Relaxed point defects in Tl3NbS4 (Pnma)

Each is one defect in a periodic cell, named by the atoms that it adds and removes. Nearby atoms may have rearranged, and its site needn't be the most stable one. Unless it was free, the lattice is the bulk crystal's, which may come from another functional.

Nb in place of one S atom (Nb9S31Tl24, charge -1), loosely relaxed in r2SCAN+rVV10:
64
Lattice="-9.1034 0 -9.4134 -9.1034 0 9.4134 -9.1034 10.7164 0" pbc="T T T"
Tl -9.751 0.54 -7.682
S -12.103 2.77 -7.209
Tl -14.402 4.925 -6.698
Tl -19.139 7.932 -5.668
S -13.484 7.753 -5.343
S -16.709 9.736 -5.146
Nb -11.971 2.617 -4.936
S -16.76 6.058 -4.92
Tl -8.513 2.199 -4.84
S -10.74 0.697 -4.463
Nb -15.556 7.912 -4.393
S -10.769 4.402 -4.205
S -14.045 2.63 -4.014
Tl -13.008 10.173 -2.91
Tl -22.075 10.034 -2.78
Tl -13.02 5.76 -2.71
S -19.878 7.94 -2.598
S -10.647 8.128 -2.637
Tl -8.423 5.338 -2.179
S -15.405 8.004 -2.105
Tl -17.562 10.319 -2.048
Tl -17.438 5.635 -1.697
Tl -12.809 2.307 -0.894
Tl -3.645 2.53 -0.853
S -9.224 2.549 -0.831
S -14.941 4.535 -0.389
Nb -10.83 8.146 -0.356
S -6.054 0.677 -0.279
S -6.067 4.396 -0.315
Nb -20.007 8.023 -0.299
S -18.234 3.089 0.056
S -21.138 9.933 0.247
S -12.072 9.973 0.237
S -15.274 0.932 0.267
Nb -7.248 2.539 0.279
S -11.888 6.205 0.268
S -21.259 6.265 0.4
S -8.806 8.353 0.644
S -17.963 7.966 0.715
Tl -14.629 8.203 0.857
Nb -16.071 3.021 0.953
Tl -23.618 8.435 1.106
S -11.708 2.775 1.854
Tl -9.585 4.835 1.871
Tl -9.844 0.495 2.06
Tl -18.878 4.972 2.211
Tl -13.621 5.089 2.171
S -7.496 2.582 2.587
Tl -5.329 0.44 2.928
Tl -14.41 0.762 2.883
Nb -15.446 3.631 3.719
Tl -19.313 8.042 3.667
S -13.491 8.096 3.991
Nb -12.159 2.883 4.183
S -16.361 5.866 4.169
S -16.795 9.716 4.324
S -10.85 4.648 4.805
S -10.965 1.026 4.915
Nb -15.546 7.889 4.935
S -14.073 2.838 5.606
Tl -8.616 2.752 5.578
Tl -13.036 5.8 6.814
S -15.403 7.931 7.241
Tl -17.241 10.272 7.452

Nb in place of one S atom (Nb9S31Tl24, charge +2, atomic moments summing to 2.2 μB), loosely relaxed in r2SCAN+rVV10:
64
Lattice="-9.1034 0 -9.4134 -9.1034 0 9.4134 -9.1034 10.7164 0" pbc="T T T"
Nb -10.532 1.475 -9.012
S -11.739 2.712 -7.33
Tl -9.334 0.201 -6.729
Tl -14.187 4.968 -6.721
S -13.41 7.93 -5.387
S -16.609 6.063 -5.131
Nb -11.651 2.851 -4.999
S -16.619 9.851 -4.99
S -10.53 4.739 -4.471
Nb -15.483 7.918 -4.46
S -10.461 1.044 -4.239
S -13.74 2.859 -4.093
Tl -8.091 2.975 -3.668
Tl -12.916 10.127 -2.912
Tl -22.009 10.334 -2.785
Tl -12.929 5.762 -2.673
S -10.708 7.913 -2.586
S -19.868 8.264 -2.642
S -15.365 7.9 -2.167
Tl -17.713 5.93 -2.111
Tl -8.228 5.94 -1.979
Tl -17.416 10.31 -1.959
Tl -3.741 2.711 -1.181
Tl -13.406 2.49 -0.806
S -9.168 2.612 -0.657
S -5.843 4.454 -0.459
S -15.982 4.076 -0.428
S -5.889 0.787 -0.323
Nb -10.843 8.028 -0.3
Nb -19.993 8.156 -0.336
S -15.517 0.431 0.058
S -21.042 6.212 0.219
S -11.819 10.083 0.177
Nb -7.082 2.648 0.255
S -21.279 9.92 0.322
S -12.214 6.342 0.367
Nb -16.834 2.214 0.627
S -8.807 7.742 0.656
S -17.944 8.241 0.663
Tl -23.644 7.991 0.832
Tl -14.647 8.39 0.848
Tl -9.828 4.767 1.69
Tl -9.829 0.572 1.848
Tl -18.619 5.1 1.796
S -12.161 2.76 2.144
Tl -14.557 4.92 2.362
S -7.283 2.737 2.534
Tl -14.19 0.37 2.858
Tl -5.101 0.576 2.902
S -16.43 2.566 2.852
Tl -10.143 7.641 3.769
Tl -19.052 8.165 3.751
S -13.386 8.246 3.919
S -16.611 6.33 4.267
S -16.631 10.036 4.307
Nb -11.866 2.78 4.421
S -10.606 4.61 4.933
Nb -15.438 8.175 4.9
S -10.657 0.935 5.004
Tl -8.156 2.744 5.486
S -13.846 2.834 5.577
Tl -12.935 5.994 6.564
S -15.311 8.182 7.209
Tl -17.595 10.242 7.346

Nb in place of one S atom (Nb9S31Tl24, charge -2, atomic moments summing to 2.2 μB), relaxed in r2SCAN+rVV10:
64
Lattice="-9.1034 0 -9.4134 -9.1034 0 9.4134 -9.1034 10.7164 0" pbc="T T T"
Tl -9.391 0.776 -7.396
S -12.084 2.737 -7.247
Tl -14.378 4.942 -6.755
Tl -19.16 8.085 -5.745
S -13.471 7.757 -5.39
S -16.726 9.734 -5.078
Nb -11.98 2.566 -4.963
S -16.728 6.064 -4.973
S -10.918 0.589 -4.469
Nb -15.533 7.907 -4.416
S -10.666 4.286 -4.238
S -14.037 2.678 -3.997
Tl -8.526 2.093 -3.862
Tl -13.01 10.175 -2.939
Tl -12.903 5.798 -2.734
S -10.624 8.218 -2.722
Tl -22.186 10.113 -2.678
S -19.933 7.974 -2.631
S -15.335 7.969 -2.124
Tl -8.476 5.671 -1.949
Tl -17.501 10.103 -1.839
Tl -17.484 5.738 -1.737
Tl -12.879 2.526 -0.933
Tl -3.45 2.551 -0.817
S -9.277 2.527 -0.746
S -18.359 2.88 -0.398
S -15.025 4.63 -0.402
Nb -10.776 8.225 -0.426
S -6.037 0.72 -0.309
S -6.106 4.441 -0.328
Nb -20.01 8.028 -0.332
S -15.173 0.911 -0.004
S -11.858 6.302 0.169
S -11.991 10.049 0.22
Nb -7.252 2.565 0.279
S -21.098 9.947 0.26
S -21.196 6.234 0.37
S -8.756 8.294 0.613
Nb -16.239 2.924 0.668
S -17.935 8.009 0.66
Tl -14.42 8.231 0.807
Tl -23.61 8.517 1.083
Tl -9.683 4.89 1.919
S -11.786 2.715 2.008
Tl -18.678 4.624 2.104
Tl -9.816 0.37 2.155
Tl -13.912 5.108 2.231
S -7.484 2.58 2.578
Tl -14.616 0.811 2.784
Tl -5.349 0.393 2.9
Nb -16.089 3.439 3.392
Tl -19.284 7.57 3.528
S -13.5 8.037 4.032
Nb -11.968 2.831 4.301
S -16.799 9.637 4.302
S -16.502 5.817 4.372
S -10.752 4.652 4.936
Nb -15.557 7.844 4.969
S -10.781 1.05 5.122
S -14.116 3.052 5.169
Tl -8.435 2.857 5.745
Tl -13.055 5.792 6.762
S -15.405 7.974 7.272
Tl -17.276 10.392 7.465

Nb in place of one Tl atom (Nb9S32Tl23, charge +4), loosely relaxed in r2SCAN+rVV10:
64
Lattice="-9.1034 0 -9.4134 -9.1034 0 9.4134 -9.1034 10.7164 0" pbc="T T T"
Tl -9.81 0.421 -7.642
S -11.924 2.646 -7.491
Tl -14.095 5.105 -6.521
Tl -19.148 8.062 -5.479
S -13.416 7.938 -5.367
Nb -11.857 2.612 -5.197
S -16.638 9.753 -5.164
S -16.602 6.002 -4.944
S -10.684 0.746 -4.589
S -10.683 4.465 -4.549
Nb -15.47 7.926 -4.413
S -13.936 2.56 -4.239
Tl -8.297 2.678 -4.004
Tl -22.201 10.389 -2.99
Tl -12.936 5.854 -2.819
Tl -12.913 10.135 -2.638
S -10.757 7.966 -2.512
S -19.68 8.401 -2.204
Tl -17.267 10.384 -2.235
Tl -8.505 5.721 -2.058
S -15.339 8.071 -2.117
Tl -17.592 5.734 -1.968
Tl -12.899 2.83 -1.172
Tl -3.86 3.022 -0.967
S -18.419 2.623 -0.832
S -15.176 0.831 -0.457
S -9.502 2.107 -0.539
S -5.926 0.964 -0.385
S -15.262 4.554 -0.41
Nb -10.959 7.9 -0.21
Nb -19.944 8.725 0.031
S -6.436 4.515 0.12
Nb -16.39 2.657 0.19
Nb -7.389 2.477 0.385
S -12.061 6.005 0.376
S -12.252 9.687 0.369
S -21.17 10.644 0.419
S -21.075 6.938 0.764
Tl -14.516 7.725 0.909
S -8.932 7.99 0.851
Tl -24.04 8.376 0.986
S -18.053 9.504 1.231
Nb -10.125 0.93 1.638
S -11.76 2.83 1.851
Tl -18.894 4.789 1.906
Tl -9.434 5.1 1.979
S -16.594 2.639 2.501
S -8.026 1.923 2.555
Tl -5.082 0.095 2.79
Tl -14.426 0.484 2.849
Tl -14.41 4.81 2.861
Tl -19.087 7.908 3.908
S -10.618 0.469 4.002
Nb -11.743 2.545 4.174
S -13.36 7.884 4.159
S -16.654 6.079 4.39
S -16.544 9.792 4.617
S -10.539 4.207 5.055
Nb -15.433 7.877 5.124
S -13.758 2.468 5.197
Tl -7.959 2.417 5.657
Tl -12.588 6.175 6.955
S -15.314 7.743 7.422
Tl -17.468 10.091 7.562

Nb in place of one Tl atom (Nb9S32Tl23, charge +3, atomic moments summing to 0.8 μB), loosely relaxed in r2SCAN+rVV10:
64
Lattice="-9.1034 0 -9.4134 -9.1034 0 9.4134 -9.1034 10.7164 0" pbc="T T T"
Tl -9.82 0.421 -7.638
S -11.941 2.648 -7.496
Tl -14.084 5.114 -6.54
Tl -19.134 8.058 -5.469
S -13.409 7.978 -5.369
Nb -11.879 2.612 -5.202
S -16.643 9.771 -5.149
S -16.589 6.031 -4.955
S -10.706 0.747 -4.589
S -10.704 4.463 -4.539
Nb -15.461 7.952 -4.411
S -13.962 2.552 -4.263
Tl -8.308 2.669 -3.998
Tl -22.2 10.369 -2.995
Tl -12.944 5.865 -2.808
Tl -12.888 10.166 -2.649
S -10.757 7.968 -2.504
S -19.673 8.416 -2.216
Tl -17.272 10.393 -2.194
S -15.33 8.081 -2.116
Tl -17.607 5.741 -1.997
Tl -8.497 5.712 -2.023
Tl -12.913 2.831 -1.176
Tl -3.906 3.049 -0.983
S -18.445 2.616 -0.824
S -15.19 0.856 -0.47
S -9.498 2.152 -0.539
S -5.916 0.978 -0.409
S -15.297 4.576 -0.41
Nb -10.955 7.899 -0.202
Nb -19.935 8.755 0.033
S -6.44 4.531 0.139
Nb -16.412 2.67 0.186
Nb -7.397 2.478 0.388
S -12.064 6.003 0.372
S -12.247 9.686 0.372
S -21.176 10.655 0.379
S -21.056 6.937 0.763
S -8.924 7.997 0.848
Tl -14.522 7.72 0.915
Tl -23.965 8.375 0.981
S -18.065 9.45 1.26
Nb -10.14 0.958 1.643
S -11.81 2.824 1.848
Tl -18.896 4.801 1.913
Tl -9.444 5.065 1.994
S -7.947 1.865 2.546
S -16.606 2.628 2.496
Tl -5.138 0.119 2.764
Tl -14.425 0.491 2.841
Tl -14.387 4.786 2.873
Tl -19.091 7.923 3.896
S -10.509 0.526 4.1
Nb -11.728 2.528 4.151
S -13.349 7.841 4.157
S -16.647 6.038 4.409
S -16.519 9.741 4.624
S -10.528 4.22 5.024
Nb -15.414 7.83 5.134
S -13.757 2.439 5.181
Tl -8.087 2.369 5.606
Tl -12.536 6.185 6.977
S -15.292 7.719 7.434
Tl -17.443 10.07 7.558

Tl in place of one S atom (Nb8S31Tl25, charge +1), loosely relaxed in r2SCAN+rVV10:
64
Lattice="-9.1034 0 -9.4134 -9.1034 0 9.4134 -9.1034 10.7164 0" pbc="T T T"
Tl -9.801 0.492 -7.448
S -11.868 2.772 -7.249
Tl -14.249 4.863 -6.643
Tl -19.09 7.756 -5.696
S -13.409 8.011 -5.425
S -16.704 9.747 -5.202
Nb -11.752 2.777 -4.953
S -16.575 6.039 -5.019
Nb -15.471 7.964 -4.469
S -10.59 0.892 -4.399
S -10.61 4.646 -4.318
S -13.817 2.75 -3.99
Tl -8.139 2.915 -3.776
Tl -13.014 10.351 -2.85
Tl -12.978 5.889 -2.751
S -19.857 8.118 -2.61
S -10.933 8.219 -2.577
Tl -22.074 10.279 -2.646
Tl -17.693 10.202 -2.406
S -15.343 8.097 -2.172
Tl -17.527 5.8 -1.951
Tl -8.527 6.024 -1.905
Tl -12.733 2.779 -0.903
S -9.334 2.349 -0.794
Tl -3.532 2.789 -0.818
S -18.399 2.662 -0.724
S -6.117 4.673 -0.448
S -15.134 0.866 -0.314
S -15.185 4.558 -0.324
Nb -20.048 8.016 -0.304
Nb -11.082 8.199 -0.288
Tl -6.46 0.042 0.147
Nb -16.356 2.693 0.287
Nb -7.456 3.011 0.33
S -21.156 6.098 0.268
S -12.042 6.215 0.307
S -21.325 9.795 0.337
S -12.368 10.022 0.296
S -8.999 8.309 0.643
S -18.011 8.149 0.701
Tl -23.713 7.871 0.905
Tl -14.69 7.634 0.97
Tl -9.688 4.901 1.797
Tl -9.925 0.508 1.899
Tl -18.799 4.954 1.988
S -11.957 2.753 2.124
S -7.251 2.45 2.523
S -16.51 2.655 2.587
Tl -14.32 0.452 2.726
Tl -14.334 4.798 2.827
Tl -4.873 0.311 3.132
Tl -19.101 8.114 3.816
S -13.415 7.97 4.028
S -16.583 9.906 4.328
Nb -11.781 2.73 4.427
S -16.685 6.186 4.437
S -10.667 0.838 5.046
S -10.559 4.556 5.025
Nb -15.478 8.034 5.01
S -13.829 2.789 5.433
Tl -8.149 2.653 5.545
Tl -12.968 5.838 6.582
S -15.348 8.09 7.308
Tl -17.509 10.316 7.487

Tl in place of one S atom (Nb8S31Tl25, charge +3), loosely relaxed in r2SCAN+rVV10:
64
Lattice="-9.1034 0 -9.4134 -9.1034 0 9.4134 -9.1034 10.7164 0" pbc="T T T"
Tl -9.829 0.548 -7.678
S -12.066 2.666 -7.362
Tl -14.467 4.814 -6.571
Tl -19.021 8.334 -5.622
S -13.404 7.788 -5.418
Nb -11.828 2.67 -5.072
S -16.797 6.291 -5.077
S -16.409 10.02 -5.108
S -10.622 0.805 -4.487
S -10.567 4.508 -4.523
Nb -15.468 8.038 -4.46
S -13.854 2.705 -4.033
Tl -8.611 2.617 -3.416
Tl -12.84 5.833 -2.769
Tl -21.996 10.229 -2.764
Tl -12.998 10.274 -2.759
S -19.899 7.971 -2.574
S -10.756 8.138 -2.6
S -15.286 7.945 -2.16
Tl -17.465 5.837 -1.998
Tl -8.418 5.916 -1.993
Tl -17.48 10.112 -1.95
Tl -3.792 2.687 -0.919
S -18.45 2.649 -0.808
Tl -13.093 2.614 -0.794
S -9.459 2.628 -0.76
S -6.187 4.527 -0.351
S -6.149 0.833 -0.33
Nb -20.051 7.936 -0.282
Nb -10.928 8.176 -0.308
S -15.382 4.462 0.082
S -15.415 0.866 0.154
Nb -7.377 2.67 0.243
S -12.171 6.344 0.265
S -21.321 9.743 0.296
S -12.043 10.094 0.315
S -21.143 6.004 0.356
Nb -16.66 2.685 0.571
S -17.994 8.074 0.676
S -8.88 8.11 0.671
Tl -23.754 7.715 0.819
Tl -14.628 8.38 0.821
Tl -18.987 4.727 1.715
Tl -9.79 0.346 1.922
Tl -9.768 5.014 1.878
S -11.899 2.672 2.003
S -7.585 2.676 2.524
Tl -13.563 5.495 2.807
Tl -5.371 0.536 2.871
Tl -22.766 10.605 2.877
Tl -15.913 2.834 3.491
Tl -19.021 7.679 3.748
S -13.39 8.278 4.008
Nb -11.894 2.701 4.274
S -16.377 5.989 4.261
S -16.788 9.723 4.297
S -10.752 4.574 4.893
Nb -15.46 7.985 4.931
S -10.714 0.876 4.952
S -14.004 2.692 5.312
Tl -8.335 2.77 5.519
Tl -13.006 5.808 6.692
S -15.329 8.087 7.231
Tl -17.443 10.278 7.354

Tl in place of one S atom (Nb8S31Tl25, charge -1), relaxed in r2SCAN+rVV10:
64
Lattice="-9.1034 0 -9.4134 -9.1034 0 9.4134 -9.1034 10.7164 0" pbc="T T T"
Tl -9.805 0.454 -7.522
S -11.991 2.616 -7.268
Tl -14.225 4.903 -6.609
Tl -19.096 7.974 -5.661
S -13.397 7.957 -5.446
S -16.654 6.163 -5.111
S -16.623 9.869 -5.087
Nb -11.776 2.635 -4.981
Nb -15.455 7.995 -4.478
S -10.559 0.797 -4.366
S -10.607 4.51 -4.396
S -13.809 2.592 -3.955
Tl -8.158 2.727 -3.76
Tl -13.142 10.368 -2.943
Tl -12.93 5.832 -2.758
Tl -22.038 10.231 -2.814
S -19.791 8.025 -2.585
S -10.85 8.137 -2.608
S -15.332 7.955 -2.184
Tl -17.618 10.133 -2.126
Tl -17.492 5.781 -1.981
Tl -8.48 5.919 -1.848
Tl -3.985 2.835 -0.998
Tl -12.703 2.616 -0.879
S -9.263 2.425 -0.722
S -18.41 2.621 -0.614
Tl -6.113 0.495 -0.352
S -15.154 4.48 -0.377
S -15.139 0.778 -0.285
Nb -20.012 8.039 -0.278
Nb -11.06 8.145 -0.318
S -6.131 4.731 -0.21
Nb -16.324 2.642 0.302
S -12.109 6.216 0.271
S -21.161 9.913 0.314
S -12.228 9.998 0.345
S -21.215 6.213 0.351
Nb -7.405 2.937 0.505
S -8.984 8.173 0.648
S -17.984 7.985 0.743
Tl -23.637 8.056 0.889
Tl -14.744 8.113 0.912
Tl -9.695 4.951 1.847
Tl -9.586 0.418 1.905
Tl -18.92 4.789 1.894
S -11.872 2.716 2.117
S -16.431 2.693 2.595
Tl -14.267 4.96 2.672
Tl -14.25 0.497 2.773
S -7.397 2.775 2.799
Tl -5.411 0.467 2.876
Tl -19.106 7.896 3.806
S -13.46 8.088 4.001
Nb -11.771 2.76 4.411
S -16.634 6.12 4.426
S -16.739 9.822 4.396
S -10.589 4.614 5.01
Nb -15.497 8.002 5.016
S -10.636 0.909 5.1
S -13.868 2.848 5.325
Tl -8.252 2.71 5.685
Tl -13.009 5.788 6.682
S -15.365 8.066 7.313
Tl -17.542 10.264 7.482

Tl in place of one S atom (Nb8S31Tl25, charge -3), loosely relaxed in r2SCAN+rVV10:
64
Lattice="-9.1034 0 -9.4134 -9.1034 0 9.4134 -9.1034 10.7164 0" pbc="T T T"
Tl -9.703 0.579 -7.59
S -12.061 2.656 -7.266
Tl -14.367 4.909 -6.68
Tl -19.084 8.329 -5.676
S -13.422 7.917 -5.463
S -16.59 9.958 -5.082
Nb -11.857 2.683 -4.968
S -16.702 6.226 -5.045
Nb -15.472 8.057 -4.467
S -10.73 0.828 -4.271
S -10.679 4.524 -4.317
S -13.922 2.739 -3.991
Tl -8.301 2.663 -3.786
Tl -12.925 10.24 -2.777
Tl -13.043 5.785 -2.726
Tl -22.198 10.286 -2.721
S -10.822 8.01 -2.632
S -20.001 8.053 -2.63
S -15.303 8.047 -2.177
Tl -8.396 5.867 -1.917
Tl -17.512 10.21 -1.945
Tl -17.564 5.608 -1.78
Tl -3.634 2.674 -1.007
Tl -18.734 2.653 -0.791
Tl -12.888 2.673 -0.85
S -9.387 2.652 -0.7
S -6.127 0.825 -0.353
S -15.205 0.737 -0.28
S -6.143 4.507 -0.327
S -15.232 4.608 -0.305
Nb -10.94 8.031 -0.338
Nb -20.077 8.069 -0.337
Nb -7.334 2.659 0.281
S -12.082 6.162 0.317
S -21.294 6.268 0.335
S -12.162 9.851 0.28
S -21.182 9.966 0.294
Nb -16.281 2.669 0.413
S -18 8.008 0.615
S -8.888 8.041 0.667
Tl -14.529 7.935 0.852
Tl -23.671 8.248 0.876
Tl -18.799 4.774 1.737
Tl -9.736 0.405 2.027
Tl -9.734 4.945 1.979
S -11.859 2.681 2.081
S -7.421 2.648 2.583
Tl -5.259 0.438 2.718
S -16.508 2.669 2.739
Tl -14.317 4.792 2.746
Tl -14.29 0.6 2.769
Tl -19.111 7.646 3.668
S -13.439 8.04 3.953
S -16.701 9.797 4.322
Nb -11.76 2.701 4.39
S -16.62 6.062 4.438
S -10.58 0.857 5.024
S -10.619 4.582 4.976
Nb -15.487 7.984 4.957
S -13.813 2.693 5.388
Tl -8.133 2.809 5.617
Tl -12.99 5.814 6.683
S -15.32 8.034 7.251
Tl -17.566 10.528 7.612

Tl in place of one S atom (Nb8S31Tl25, charge +2, atomic moments summing to 0.7 μB), loosely relaxed in r2SCAN+rVV10:
64
Lattice="-9.1034 0 -9.4134 -9.1034 0 9.4134 -9.1034 10.7164 0" pbc="T T T"
Tl -9.792 0.55 -7.553
S -12.052 2.651 -7.298
Tl -14.43 4.825 -6.607
Tl -19.034 8.257 -5.636
S -13.409 7.843 -5.446
S -16.762 6.26 -5.09
S -16.469 9.985 -5.106
Nb -11.827 2.656 -5.009
S -10.552 4.483 -4.473
Nb -15.471 8.031 -4.47
S -10.663 0.773 -4.425
S -13.863 2.722 -3.992
Tl -8.498 2.537 -3.502
Tl -12.881 5.809 -2.782
Tl -12.948 10.273 -2.799
Tl -22.079 10.259 -2.729
S -19.942 8.05 -2.586
S -10.763 8.078 -2.626
S -15.296 7.962 -2.171
Tl -8.423 5.854 -1.993
Tl -17.51 5.863 -1.946
Tl -17.481 10.122 -1.942
S -18.563 2.635 -0.94
Tl -3.714 2.685 -0.871
Tl -13.205 2.622 -0.723
S -9.421 2.648 -0.741
S -6.126 0.83 -0.34
S -6.162 4.535 -0.347
Nb -20.083 7.988 -0.294
Nb -10.938 8.13 -0.336
S -15.485 4.544 0.121
S -15.514 0.792 0.192
Nb -7.344 2.672 0.243
S -12.196 6.297 0.236
S -21.159 6.054 0.315
S -21.362 9.787 0.308
S -12.044 10.044 0.268
Nb -16.765 2.678 0.426
S -8.898 8.037 0.654
S -18.021 8.125 0.662
Tl -23.758 7.745 0.799
Tl -14.628 8.38 0.782
Tl -18.962 4.71 1.818
Tl -9.817 0.4 1.917
Tl -9.783 4.949 1.86
S -12.004 2.672 2.101
S -7.541 2.672 2.531
Tl -13.559 5.508 2.732
Tl -5.348 0.525 2.838
Tl -22.889 10.683 2.852
Tl -15.674 3.011 3.345
Tl -19.036 7.701 3.716
S -13.387 8.243 3.985
S -16.399 5.986 4.233
S -16.768 9.714 4.269
Nb -11.812 2.706 4.382
S -10.673 4.606 4.924
Nb -15.461 7.969 4.911
S -10.6 0.877 4.986
S -13.857 2.671 5.467
Tl -8.233 2.819 5.54
Tl -12.977 5.799 6.673
S -15.338 8.048 7.209
Tl -17.473 10.259 7.368

Tl in place of one S atom (Nb8S31Tl25, charge -2, atomic moments summing to 0.6 μB), relaxed in r2SCAN+rVV10:
64
Lattice="-9.1034 0 -9.4134 -9.1034 0 9.4134 -9.1034 10.7164 0" pbc="T T T"
Tl -9.682 0.483 -7.566
S -11.988 2.663 -7.336
Tl -14.337 4.913 -6.671
Tl -19.091 8.239 -5.64
S -13.421 7.93 -5.457
S -16.602 9.932 -5.074
Nb -11.82 2.68 -5.035
S -16.687 6.201 -5.045
Nb -15.472 8.04 -4.462
S -10.676 0.826 -4.362
S -10.637 4.518 -4.391
S -13.883 2.723 -4.051
Tl -8.287 2.668 -3.744
Tl -13.009 5.771 -2.754
Tl -12.915 10.227 -2.788
Tl -22.163 10.302 -2.74
S -10.802 8.019 -2.632
S -19.997 8.054 -2.626
S -15.3 8.033 -2.171
Tl -17.51 10.207 -1.953
Tl -8.398 5.864 -1.936
Tl -17.558 5.703 -1.772
Tl -3.764 2.671 -1.043
Tl -18.82 2.646 -0.758
Tl -12.932 2.678 -0.843
S -9.39 2.645 -0.666
S -15.237 0.755 -0.261
S -6.147 0.819 -0.315
S -6.161 4.506 -0.308
S -15.267 4.601 -0.285
Nb -10.953 8.029 -0.337
Nb -20.084 8.067 -0.331
Nb -7.345 2.658 0.32
S -12.098 6.157 0.302
S -21.285 6.255 0.337
S -12.156 9.86 0.281
S -21.199 9.96 0.287
Nb -16.314 2.674 0.48
S -18.003 8.006 0.616
S -8.895 8.072 0.651
Tl -14.542 7.954 0.851
Tl -23.677 8.221 0.869
Tl -18.772 4.863 1.781
Tl -9.749 0.408 2.02
Tl -9.75 4.934 1.958
S -11.881 2.67 2.081
S -7.436 2.653 2.626
Tl -5.237 0.436 2.75
Tl -14.262 0.542 2.78
S -16.462 2.675 2.779
Tl -14.281 4.851 2.751
Tl -19.11 7.745 3.703
S -13.437 8.037 3.952
S -16.694 9.821 4.327
Nb -11.767 2.704 4.385
S -16.624 6.09 4.415
S -10.575 0.87 5.03
S -10.631 4.592 4.96
Nb -15.485 7.999 4.955
S -13.826 2.684 5.367
Tl -8.183 2.819 5.595
Tl -12.983 5.83 6.688
S -15.321 8.041 7.251
Tl -17.541 10.418 7.6
